Relaxed structures from a DFT study of an O vacancy holding one H in amorphous InGaZnO4 (cooled at 270 K/ps)

They can include metastable forms and reference structures, such as a clean host or a free molecule. Learned potentials proposed many of the starting structures, and made any amorphous part.

A periodic cell (24 Ga, 1 H, 24 In, 95 O and 24 Zn atoms, charge +1), relaxed in r2SCAN:
168
Lattice="12.9061 0 0 0 12.9061 0 0 0 12.9061" pbc="T T T"
Zn 2.811 3.072 0.118
O 2.091 12.318 0.097
O 2.53 7.259 0.172
Zn 5.533 3.119 0.377
Zn 6.396 7.378 0.369
O 4.207 1.612 0.596
Ga 10.65 10.401 0.742
O 6.274 12.138 0.669
O 10.037 4.249 0.822
O 11.289 12.107 0.844
O 12.111 6.13 1.012
O 7.333 2.804 1.125
In 1.245 5.952 1.139
Zn 10.387 2.36 1.277
O 8.906 10.472 1.323
In 7.991 4.774 1.516
O 11.588 9.022 1.456
Zn 0.873 2.171 1.608
O 5.045 7.417 1.736
In 3.258 8.526 1.666
O 1.553 10.027 1.667
O 1.799 4.029 1.847
O 9.534 0.899 2.225
O 3.993 12.234 2.207
Zn 10.949 5.373 2.329
O 8.234 7.491 2.338
Zn 7.688 1.344 2.402
O 12.035 1.833 2.396
Ga 4.177 1.27 2.456
In 1.904 12.038 2.47
Ga 8.248 9.298 2.554
Zn 5.956 11.846 2.604
Ga 11.133 12.9 2.6
O 2.199 1.296 2.783
O 1.562 7.409 2.811
In 0.131 8.951 2.953
O 6.567 10.041 2.959
O 4.327 3.066 3.075
O 12.703 11.861 3.068
O 6.583 5.227 3.218
O 5.933 0.813 3.257
O 9.2 4.999 3.286
Ga 5.15 6.454 3.268
Ga 2.877 4.166 3.38
O 12.211 4.801 3.705
O 3.751 8.892 3.747
Ga 7.87 6.581 3.912
O 11.671 7.572 3.9
O 7.715 2.514 4.044
Zn 5.953 3.522 3.983
O 3.593 5.789 3.956
O 9.426 9.762 3.973
Ga 5.513 9.18 4.203
In 12.365 2.867 4.3
O 6.204 7.486 4.459
Ga 9.011 3.669 4.635
O 2.067 12.189 4.592
O 10.582 12.45 4.588
Zn 1.995 1.463 4.8
O 1.838 3.519 4.781
Ga 10.307 8.373 4.834
O 7.552 12.219 4.835
Ga 12.38 6.175 4.895
In 2.465 7.65 4.897
O 0.835 9.23 5.02
Ga 9.16 11.301 5.022
O 10.486 2.743 5.126
In 12.813 12.209 5.11
Ga 6.837 1.139 5.191
O 9.078 7.08 5.173
O 0.118 1.326 5.458
O 1.141 6.183 5.702
O 5.316 10.282 5.679
O 5.778 2.766 5.776
Zn 10.047 1.059 5.889
In 3.642 12.014 5.859
O 8.379 4.606 6.081
O 5.455 0.107 6.177
O 11.062 9.21 6.31
Ga 1.653 4.536 6.412
O 11.347 6.115 6.411
Ga 6.694 11.406 6.409
O 2.722 1.158 6.627
O 8.137 1.379 6.579
Ga 12.886 9.64 6.61
O 8.442 10.577 6.603
Ga 9.534 5.899 6.72
Zn 4.506 1.869 6.832
O 3.275 7.876 6.949
H 0.522 3.588 7
Zn 6.684 3.996 7.003
O 12.798 11.452 7.011
O 5.846 5.7 7.101
O 2.916 10.845 7.306
O 3.092 4.604 7.547
O 10.17 12.839 7.499
O 8.872 7.307 7.738
In 4.542 9.532 7.669
Zn 7.05 6.889 7.888
In 9.624 9.319 7.89
Zn 12.076 7.021 7.974
In 1.365 1.698 8.137
O 5.933 11.044 8.103
Ga 8.659 0.722 8.22
In 4.23 6.341 8.186
O 0.409 8.759 8.193
O 10.002 4.859 8.474
O 12.258 1.975 8.59
O 4.351 2.208 8.701
Zn 11.81 3.932 8.698
O 0.042 5.485 8.74
O 5.615 8.044 8.661
Zn 2.212 8.36 8.66
In 11.858 12.618 8.667
O 7.039 3.492 8.894
Zn 2.339 11.336 9.064
Ga 3.455 3.729 9.181
Ga 8.833 3.659 9.218
O 10.945 8.034 9.18
O 7.26 0.199 9.306
O 9.48 1.964 9.31
O 10.947 10.759 9.302
O 1.21 12.822 9.368
O 8.441 9.517 9.615
O 3.263 9.744 9.618
O 1.875 3.002 9.729
Zn 9.575 6.701 9.722
O 2.691 6.822 9.759
Ga 6.075 11.711 9.791
In 5.925 1.714 9.873
O 7.587 6.443 9.896
O 4.596 4.943 10.012
In 12.35 9.393 10.163
Zn 10.975 1.96 10.549
In 0.795 6.218 10.456
In 6.865 8.351 10.476
Ga 9.625 10.447 10.619
O 4.905 12.858 10.734
O 11.714 0.18 10.847
O 11.696 3.762 10.915
In 6.656 4.86 10.867
O 6.017 10.324 10.973
O 8.79 4.062 11.064
Zn 0.677 3.385 11.235
Zn 4.228 9.244 11.205
O 0.764 10.728 11.26
O 0.124 7.887 11.41
In 0.772 0.081 11.507
O 6.398 2.794 11.517
O 10.312 6.396 11.535
O 5.133 7.55 11.574
O 8.831 11.758 11.574
In 3.658 6.066 11.736
Ga 10.357 4.63 11.916
O 10.739 9.632 11.898
O 1.52 5.007 11.965
Zn 8.173 2.444 12.205
O 9.946 1.813 12.337
Zn 10.238 12.846 12.297
O 7.595 8.646 12.467
O 1.135 2.015 12.554
In 11.397 7.669 12.722
Ga 1.808 10.447 12.734
In 7.373 10.681 12.705
In 4.345 12.442 12.811
O 4.154 4.376 12.859
O 6.915 5.531 12.876
O 3.617 10.055 12.853

A periodic cell (24 Ga, 1 H, 24 In, 95 O and 24 Zn atoms, charge +1), relaxed in HSE06:
168
Lattice="12.9061 0 0 0 12.9061 0 0 0 12.9061" pbc="T T T"
Zn 2.82 3.068 0.116
O 2.124 12.319 0.058
O 2.537 7.227 0.177
Zn 5.538 3.138 0.366
Zn 6.38 7.364 0.351
O 4.222 1.62 0.596
O 6.245 12.096 0.645
O 10.038 4.255 0.814
Ga 10.635 10.376 0.75
O 11.255 12.083 0.864
O 12.13 6.143 1.022
O 7.338 2.817 1.127
In 1.254 5.936 1.128
Zn 10.388 2.36 1.264
O 8.89 10.441 1.317
In 7.993 4.779 1.515
O 11.6 9.013 1.454
Zn 0.881 2.164 1.607
O 5.044 7.427 1.735
In 3.252 8.513 1.657
O 1.541 10.048 1.684
O 1.81 4.031 1.844
O 9.539 0.914 2.243
O 3.98 12.243 2.191
Zn 10.957 5.367 2.326
O 8.23 7.494 2.347
Zn 7.689 1.363 2.414
O 12.033 1.854 2.38
Ga 4.184 1.27 2.452
In 1.912 12.038 2.496
Ga 11.129 0.003 2.598
Ga 8.232 9.296 2.569
Zn 5.931 11.832 2.58
O 2.21 1.29 2.781
O 1.572 7.408 2.796
In 0.138 8.916 2.943
O 6.562 10.043 2.985
O 4.334 3.064 3.066
O 12.714 11.931 3.074
O 5.935 0.799 3.248
O 6.584 5.231 3.218
O 9.193 4.984 3.275
Ga 5.154 6.461 3.26
Ga 2.891 4.166 3.373
O 12.197 4.791 3.725
O 3.75 8.874 3.743
O 3.6 5.791 3.936
Ga 7.864 6.581 3.911
O 11.676 7.569 3.911
Zn 5.946 3.524 3.993
O 9.417 9.753 3.982
O 7.701 2.511 4.061
Ga 5.503 9.174 4.213
In 12.318 2.858 4.286
O 6.203 7.485 4.454
Ga 8.996 3.671 4.634
O 2.071 12.196 4.605
O 10.573 12.435 4.595
Zn 1.987 1.485 4.805
O 1.874 3.525 4.781
Ga 10.306 8.364 4.835
Ga 12.381 6.17 4.904
In 2.463 7.655 4.893
O 7.555 12.219 4.867
O 0.822 9.22 5.013
Ga 9.157 11.287 5.033
O 10.459 2.729 5.117
In 12.809 12.233 5.108
Ga 6.826 1.137 5.203
O 9.084 7.065 5.162
O 0.109 1.343 5.424
O 1.152 6.18 5.683
O 5.316 10.268 5.692
O 5.774 2.762 5.786
Zn 10.018 1.044 5.887
In 3.627 12.028 5.876
O 8.386 4.605 6.086
O 5.434 0.102 6.163
O 11.053 9.202 6.313
Ga 1.679 4.537 6.393
O 11.348 6.125 6.413
Ga 6.69 11.396 6.408
O 2.708 1.163 6.645
O 8.123 1.367 6.592
Ga 12.872 9.643 6.601
O 8.441 10.565 6.611
Ga 9.538 5.897 6.721
Zn 4.503 1.859 6.844
O 3.283 7.882 6.945
H 0.54 3.598 6.999
Zn 6.683 4.002 7.007
O 12.779 11.457 6.99
O 5.846 5.704 7.118
O 2.93 10.848 7.308
O 10.165 12.849 7.522
O 3.097 4.621 7.552
O 8.873 7.304 7.727
In 4.546 9.539 7.674
Zn 7.049 6.898 7.899
In 9.617 9.307 7.889
Zn 12.07 7.024 7.985
O 5.926 11.063 8.101
Ga 8.657 0.733 8.233
In 1.376 1.7 8.162
In 4.233 6.353 8.182
O 0.406 8.776 8.19
O 10.006 4.86 8.474
O 12.277 1.965 8.578
Zn 2.214 8.36 8.641
O 4.374 2.225 8.709
Zn 11.815 3.93 8.704
O 5.613 8.056 8.658
In 11.854 12.625 8.67
O 0.029 5.496 8.767
O 7.05 3.502 8.901
Zn 2.344 11.334 9.061
Ga 3.468 3.742 9.174
Ga 8.838 3.669 9.221
O 10.94 8.051 9.179
O 7.259 0.212 9.32
O 9.484 1.978 9.306
O 10.964 10.765 9.32
O 1.215 12.819 9.371
O 8.453 9.5 9.617
O 3.262 9.741 9.611
O 1.895 3.005 9.725
Zn 9.576 6.713 9.733
O 2.695 6.822 9.751
Ga 6.073 11.723 9.789
In 5.932 1.722 9.879
O 7.587 6.455 9.907
O 4.603 4.954 10.008
In 12.354 9.396 10.161
In 0.815 6.226 10.454
In 6.857 8.357 10.472
Zn 10.956 1.957 10.569
Ga 9.638 10.422 10.62
O 4.91 12.87 10.735
O 11.731 0.19 10.85
O 11.694 3.746 10.924
In 6.66 4.867 10.859
O 6.017 10.329 10.956
O 8.796 4.071 11.064
Zn 0.683 3.38 11.234
Zn 4.224 9.246 11.206
O 0.753 10.723 11.28
O 0.123 7.887 11.388
In 0.783 0.07 11.495
O 6.402 2.81 11.506
O 10.334 6.399 11.542
O 5.129 7.543 11.558
O 8.842 11.726 11.579
In 3.661 6.066 11.727
Ga 10.363 4.635 11.911
O 10.74 9.614 11.908
O 1.508 5.008 11.953
Zn 8.173 2.467 12.211
O 9.93 1.792 12.341
Zn 10.246 12.828 12.293
O 1.145 2.004 12.547
O 7.568 8.647 12.452
In 11.425 7.665 12.717
Ga 1.805 10.454 12.749
In 7.374 10.671 12.69
O 4.149 4.38 12.833
In 4.342 12.474 12.802
O 6.918 5.516 12.873
O 3.588 10.001 12.865

A periodic cell (24 Ga, 1 H, 24 In, 95 O and 24 Zn atoms, charge -1), relaxed in r2SCAN:
168
Lattice="12.9061 0 0 0 12.9061 0 0 0 12.9061" pbc="T T T"
O 2.05 12.348 0.136
Zn 2.776 3.055 0.153
O 2.526 7.337 0.21
Zn 5.491 3.161 0.391
Zn 6.428 7.417 0.39
O 4.199 1.609 0.579
Ga 10.657 10.366 0.7
O 6.257 12.156 0.69
O 10.015 4.214 0.842
O 11.321 12.049 0.752
O 7.299 2.812 1.1
O 12.103 6.061 1.082
Zn 10.375 2.287 1.203
In 1.246 6.011 1.168
O 8.927 10.452 1.328
O 11.632 9.014 1.423
In 7.992 4.768 1.494
O 5.045 7.492 1.721
In 3.247 8.583 1.716
O 1.578 10.062 1.688
Zn 0.767 2.312 1.797
O 1.767 4.094 1.918
O 9.432 0.753 2.043
O 11.961 1.637 2.099
O 3.949 12.25 2.206
O 8.165 7.489 2.263
Ga 4.141 1.297 2.448
Zn 7.66 1.331 2.368
Zn 11.038 5.137 2.408
Ga 8.239 9.285 2.547
In 1.845 12.115 2.483
Ga 11.119 12.891 2.493
Zn 5.905 11.852 2.618
O 2.204 1.362 2.815
O 1.547 7.478 2.846
O 4.371 3.146 2.909
In 0.125 9.065 2.994
O 6.566 10.061 2.964
O 12.651 11.753 3.066
O 6.561 5.265 3.19
Ga 5.163 6.524 3.248
O 5.872 0.816 3.263
O 9.156 5.007 3.272
Ga 2.935 4.218 3.374
O 3.768 8.921 3.784
O 12.128 4.688 3.94
O 3.61 5.87 3.927
Ga 7.88 6.586 3.855
O 11.727 7.629 3.909
O 7.591 2.531 3.995
Zn 5.897 3.578 3.962
O 9.388 9.671 3.989
Ga 5.531 9.213 4.237
O 6.231 7.519 4.448
O 10.515 12.368 4.524
Ga 8.932 3.644 4.567
O 1.965 12.226 4.596
O 10.266 2.443 4.674
Zn 1.848 1.615 4.816
O 7.527 12.228 4.811
O 2.25 3.549 4.93
Ga 12.422 6.203 4.897
In 2.462 7.688 4.929
Ga 10.355 8.333 4.903
Ga 9.107 11.226 4.981
Ga 6.733 1.161 5.143
O 9.059 7.069 5.134
O 0.861 9.24 5.079
In 12.704 12.33 5.088
O 0.023 1.428 5.388
In 11.923 3.251 5.608
Zn 9.828 0.931 5.731
O 1.188 6.157 5.732
O 5.327 10.291 5.714
O 5.723 2.842 5.768
In 3.514 12.12 5.898
O 5.392 0.141 6.14
O 8.46 4.557 6.095
O 11.051 9.378 6.284
Ga 1.87 4.563 6.438
O 11.301 6.472 6.36
Ga 6.663 11.468 6.404
O 2.695 1.131 6.649
O 8.023 1.368 6.558
Ga 12.895 9.734 6.629
O 8.393 10.597 6.598
Ga 9.53 5.96 6.705
Zn 4.425 1.959 6.79
Zn 6.691 4.048 6.985
O 3.292 7.928 6.985
O 12.808 11.549 7.006
O 5.902 5.774 7.12
H 1.169 3.369 7.249
O 2.9 10.896 7.356
O 10.13 12.881 7.458
O 3.226 4.751 7.648
O 8.883 7.411 7.687
In 4.538 9.608 7.677
Zn 7.088 6.989 7.871
In 9.636 9.399 7.887
Zn 12.1 7.096 7.997
Zn 11.801 3.961 8.133
O 5.918 11.145 8.117
Ga 8.653 0.803 8.199
O 0.407 8.832 8.214
In 1.498 1.732 8.309
In 4.308 6.447 8.257
O 9.97 5.002 8.46
O 0.029 5.484 8.639
In 11.845 12.678 8.63
O 12.34 1.924 8.653
O 4.318 2.273 8.69
O 5.651 8.137 8.667
Zn 2.202 8.38 8.686
O 7.05 3.527 8.875
O 9.552 2.074 9.188
Ga 8.849 3.743 9.194
O 10.933 8.082 9.193
Zn 2.389 11.37 9.153
O 7.296 0.279 9.35
Ga 3.498 3.826 9.251
O 10.959 10.804 9.302
O 1.333 12.87 9.505
O 8.429 9.593 9.599
O 3.284 9.751 9.64
Zn 9.604 6.729 9.738
O 2.671 6.842 9.794
Ga 6.111 11.773 9.811
In 5.908 1.771 9.852
O 1.958 3.094 9.884
O 7.61 6.509 9.89
O 4.652 5.031 10.069
In 12.341 9.402 10.207
In 0.76 6.136 10.399
Zn 11.055 2.058 10.452
In 6.883 8.407 10.487
Ga 9.635 10.482 10.615
O 4.917 -0.001 10.737
O 11.705 0.225 10.827
In 6.686 4.919 10.874
O 11.719 3.821 10.997
O 8.778 4.102 11.046
O 6.032 10.379 10.986
Zn 4.248 9.28 11.232
Zn 0.661 3.422 11.337
O 0.745 10.721 11.297
O 0.084 7.81 11.376
O 6.359 2.852 11.506
In 0.723 0.14 11.585
O 10.249 6.405 11.596
O 5.139 7.585 11.579
O 8.836 11.777 11.585
In 3.633 6.116 11.778
Ga 10.352 4.624 11.943
O 10.722 9.594 11.868
O 1.51 5.087 12.007
O 9.9 1.847 12.223
Zn 8.131 2.453 12.176
Zn 10.248 12.895 12.283
O 7.602 8.691 12.467
O 1.121 2.058 12.635
In 7.39 10.727 12.728
In 11.418 7.607 12.762
O 3.626 10.139 12.845
Ga 1.8 10.482 12.761
In 4.325 12.45 12.818
O 4.09 4.399 12.889
O 6.899 5.561 12.883

A periodic cell (24 Ga, 1 H, 24 In, 95 O and 24 Zn atoms, charge -1), relaxed in HSE06:
168
Lattice="12.9061 0 0 0 12.9061 0 0 0 12.9061" pbc="T T T"
Zn 2.835 3.017 0.12
O 2.555 7.313 0.226
O 2.037 12.338 0.185
Zn 5.515 3.168 0.41
Zn 6.44 7.396 0.383
O 4.237 1.587 0.58
Ga 10.651 10.364 0.702
O 11.317 12.042 0.66
O 6.226 12.098 0.682
O 10.034 4.237 0.812
Zn 10.359 2.301 1.107
O 7.336 2.802 1.094
O 12.141 6.099 1.143
In 1.275 5.99 1.156
O 8.925 10.444 1.327
O 11.63 9.014 1.438
In 8.019 4.752 1.472
O 5.069 7.517 1.729
In 3.259 8.572 1.724
O 1.56 10.053 1.738
Zn 0.829 2.329 1.773
O 1.801 4.109 1.925
O 11.991 1.724 1.95
O 9.494 0.787 2.08
O 3.945 12.247 2.221
Ga 11.209 0.068 2.324
O 8.189 7.504 2.264
Ga 4.17 1.288 2.447
Zn 7.705 1.348 2.397
Zn 11.064 5.107 2.42
In 1.848 12.124 2.504
Ga 8.242 9.294 2.56
Zn 5.888 11.832 2.608
O 2.243 1.363 2.818
O 1.591 7.442 2.84
O 4.412 3.146 2.87
In 0.144 8.947 2.976
O 6.585 10.068 3.019
O 12.632 11.926 3.02
O 6.579 5.268 3.165
Ga 5.189 6.533 3.241
O 5.898 0.796 3.26
O 9.158 4.974 3.254
Ga 2.984 4.217 3.358
Ga 7.901 6.572 3.83
O 3.79 8.878 3.795
O 3.647 5.864 3.917
O 7.585 2.525 4.016
Zn 5.908 3.589 3.963
O 12.077 4.644 4.004
O 11.739 7.593 3.954
O 9.404 9.682 3.988
Ga 5.546 9.19 4.264
O 6.264 7.504 4.444
Ga 8.925 3.642 4.58
O 1.922 12.196 4.606
O 10.502 12.322 4.691
Zn 1.862 1.639 4.805
O 10.218 2.42 4.782
O 2.334 3.546 4.919
Ga 12.4 6.155 4.942
In 2.472 7.667 4.933
Ga 10.357 8.354 4.882
O 7.549 12.253 4.903
Ga 9.104 11.194 5.043
O 9.104 7.055 5.09
O 0.857 9.21 5.06
In 12.643 12.383 5.057
Ga 6.691 1.164 5.16
O 0.022 1.469 5.243
In 11.898 3.181 5.67
O 1.196 6.127 5.702
O 5.337 10.249 5.744
Zn 9.696 0.881 5.765
O 5.687 2.844 5.761
In 3.445 12.133 5.924
O 5.332 0.122 6.11
O 8.422 4.589 6.074
O 11.06 9.295 6.326
Ga 1.897 4.539 6.412
O 11.303 6.369 6.436
Ga 6.641 11.45 6.412
O 7.928 1.417 6.613
Ga 12.9 9.747 6.601
O 8.337 10.491 6.585
O 2.664 1.134 6.654
Ga 9.471 5.999 6.682
Zn 4.41 1.941 6.799
Zn 6.668 4.038 6.997
O 3.284 7.944 6.988
O 12.767 11.55 6.954
H 1.157 3.368 7.217
O 5.886 5.768 7.16
O 2.921 10.913 7.401
O 9.936 12.776 7.509
O 3.22 4.782 7.64
O 8.839 7.44 7.646
In 4.548 9.614 7.686
Zn 11.711 4.397 7.891
Zn 7.063 6.992 7.908
In 9.592 9.389 7.892
Zn 12.071 7.256 7.988
O 5.911 11.175 8.132
Ga 8.565 0.836 8.239
O 0.402 8.899 8.225
In 4.29 6.465 8.258
In 1.515 1.674 8.357
O 12.382 1.623 8.503
O 9.883 5.069 8.47
In 11.706 12.58 8.546
O 4.298 2.294 8.696
O 0.019 5.662 8.658
O 5.63 8.143 8.681
Zn 2.2 8.416 8.685
O 7.042 3.525 8.893
O 9.573 2.094 9.127
Ga 8.841 3.741 9.19
Ga 3.471 3.852 9.227
O 10.883 8.126 9.23
Zn 2.562 11.426 9.236
O 10.94 10.772 9.332
O 7.248 0.319 9.424
O 8.398 9.574 9.603
O 1.689 0.066 9.701
O 3.32 9.736 9.654
O 1.902 3.164 9.819
Zn 9.593 6.737 9.772
O 2.678 6.869 9.8
Ga 6.098 11.779 9.836
In 5.83 1.77 9.899
O 7.599 6.525 9.914
O 4.636 5.031 10.069
Zn 11.18 2.049 10.246
In 12.337 9.42 10.245
In 0.781 6.186 10.416
In 6.855 8.409 10.497
Ga 9.614 10.409 10.633
O 11.771 0.229 10.78
O 4.886 12.886 10.764
In 6.679 4.914 10.86
O 11.733 3.771 10.97
O 8.77 4.106 11.03
O 6.026 10.381 10.998
Zn 0.678 3.436 11.344
Zn 4.24 9.272 11.269
O 0.734 10.717 11.337
O 0.078 7.832 11.399
O 6.349 2.861 11.507
In 0.768 0.141 11.583
O 10.314 6.366 11.594
O 5.138 7.575 11.591
O 8.848 11.737 11.577
In 3.643 6.109 11.774
Ga 10.364 4.574 11.9
O 10.709 9.555 11.889
O 1.502 5.109 11.997
Zn 8.126 2.438 12.141
Zn 10.294 12.899 12.14
O 9.885 1.835 12.162
O 7.593 8.695 12.457
O 1.187 2.061 12.607
In 7.4 10.72 12.723
In 11.425 7.586 12.782
Ga 1.769 10.484 12.81
In 4.304 12.432 12.837
O 4.103 4.394 12.869
O 6.911 5.539 12.877
O 3.588 10.118 12.876

A periodic cell (24 Ga, 24 In, 96 O and 24 Zn atoms), relaxed in r2SCAN:
168
Lattice="12.9061 0 0 0 12.9061 0 0 0 12.9061" pbc="T T T"
O 2.111 12.342 0.038
Zn 2.807 3.084 0.127
O 2.548 7.258 0.171
Zn 6.388 7.382 0.343
Zn 5.553 3.136 0.377
O 4.229 1.625 0.571
O 6.282 12.155 0.647
Ga 10.648 10.441 0.745
O 10.05 4.26 0.851
O 11.288 12.137 0.87
O 12.124 6.138 1.044
O 7.349 2.821 1.127
In 1.257 5.976 1.14
Zn 10.439 2.36 1.318
O 8.899 10.475 1.314
In 8.014 4.791 1.507
O 11.568 9.049 1.465
In 3.259 8.558 1.643
O 1.552 10.056 1.619
Zn 0.815 2.229 1.655
O 5.058 7.461 1.725
O 1.805 4.054 1.84
O 9.538 0.906 2.249
O 4.002 12.241 2.159
O 8.242 7.489 2.336
Ga 4.199 1.279 2.426
Zn 7.7 1.355 2.398
Zn 10.993 5.303 2.356
In 1.912 12.061 2.421
O 12.04 1.84 2.503
Ga 8.254 9.297 2.544
Ga 11.163 0.037 2.634
Zn 5.96 11.855 2.577
O 2.222 1.312 2.751
O 1.561 7.477 2.799
In 0.124 9.022 2.945
O 4.368 3.086 3.023
O 6.579 10.057 2.951
O 12.717 11.807 3.055
O 5.937 0.814 3.245
O 6.591 5.24 3.201
Ga 5.164 6.474 3.242
Ga 2.919 4.179 3.343
O 9.208 4.997 3.304
O 3.759 8.937 3.727
O 12.211 4.789 3.782
O 3.599 5.819 3.912
Ga 7.882 6.573 3.911
O 11.683 7.619 3.902
Zn 5.973 3.53 3.973
O 9.428 9.768 3.962
O 7.723 2.513 4.052
Ga 5.525 9.195 4.191
O 6.208 7.497 4.446
O 2.11 12.164 4.539
Ga 9.022 3.663 4.647
O 10.609 12.431 4.6
Zn 2.024 1.446 4.743
In 12.443 2.975 4.718
O 1.94 3.529 4.769
Ga 10.305 8.385 4.837
O 7.575 12.241 4.845
Ga 12.378 6.222 4.898
In 2.466 7.721 4.875
O 0.82 9.299 5.023
Ga 9.17 11.299 5.018
In 12.87 12.121 5.093
Ga 6.85 1.155 5.206
O 10.463 2.718 5.193
O 9.068 7.105 5.178
O 0.188 1.206 5.523
O 1.157 6.263 5.663
O 5.329 10.289 5.669
O 5.784 2.788 5.769
Zn 10.031 1.011 5.899
In 3.652 12.049 5.851
O 8.354 4.643 6.052
O 5.474 0.119 6.176
Ga 1.708 4.623 6.339
O 11.044 9.22 6.322
O 11.334 6.187 6.41
Ga 6.699 11.414 6.405
O 2.741 1.164 6.578
O 8.132 1.401 6.606
Ga 12.864 9.634 6.631
O 8.43 10.558 6.586
Ga 9.523 5.915 6.721
Zn 4.495 1.896 6.814
O 0.261 3.59 6.786
O 3.271 7.885 6.944
Zn 6.69 4.006 7.016
O 12.788 11.438 7.021
O 5.829 5.704 7.122
O 2.906 10.847 7.26
O 3.07 4.622 7.544
O 10.136 12.802 7.516
In 4.53 9.54 7.65
O 8.864 7.315 7.752
In 1.16 1.793 7.89
Zn 7.041 6.895 7.892
In 9.608 9.332 7.903
Zn 12.052 7.055 8
O 5.921 11.046 8.092
Ga 8.658 0.726 8.243
In 4.215 6.345 8.214
O 0.395 8.769 8.213
Zn 11.888 3.97 8.302
O 10.027 4.833 8.405
O 12.121 1.914 8.64
O 4.412 2.25 8.678
O 5.607 8.058 8.658
Zn 2.204 8.376 8.66
In 11.851 12.611 8.678
O 0.024 5.556 8.772
O 7.078 3.536 8.906
Zn 2.304 11.376 9
Ga 3.41 3.695 9.159
Ga 8.886 3.659 9.228
O 10.919 8.058 9.212
O 7.238 0.192 9.296
O 10.944 10.761 9.308
O 1.186 12.869 9.288
O 9.419 1.933 9.403
O 1.81 2.963 9.617
O 8.427 9.558 9.624
O 3.254 9.785 9.587
Zn 9.573 6.714 9.759
O 2.687 6.854 9.771
Ga 6.045 11.722 9.777
In 5.953 1.737 9.87
O 7.588 6.466 9.903
O 4.563 4.916 10.008
In 12.343 9.404 10.19
Zn 11.055 2.014 10.489
In 0.781 6.232 10.484
In 6.855 8.375 10.468
Ga 9.628 10.475 10.627
O 4.894 12.885 10.717
O 11.731 0.189 10.87
In 6.672 4.859 10.85
O 11.734 3.783 10.991
O 6.001 10.343 10.968
O 8.819 4.103 11.062
Zn 0.702 3.385 11.179
Zn 4.209 9.244 11.17
O 0.778 10.751 11.212
In 0.819 0.146 11.434
O 6.434 2.802 11.521
O 0.119 7.904 11.45
O 10.305 6.407 11.573
O 5.124 7.554 11.554
O 8.854 11.79 11.591
In 3.658 6.051 11.727
Ga 10.397 4.627 11.939
O 1.561 5.006 11.947
O 10.738 9.652 11.907
Zn 8.219 2.463 12.202
Zn 10.281 12.896 12.292
O 9.992 1.859 12.362
O 7.587 8.661 12.456
O 1.147 2.048 12.567
Ga 1.812 10.476 12.688
In 7.383 10.701 12.688
In 11.385 7.679 12.757
O 3.614 10.054 12.823
In 4.354 12.463 12.782
O 4.163 4.384 12.881
O 6.919 5.538 12.867
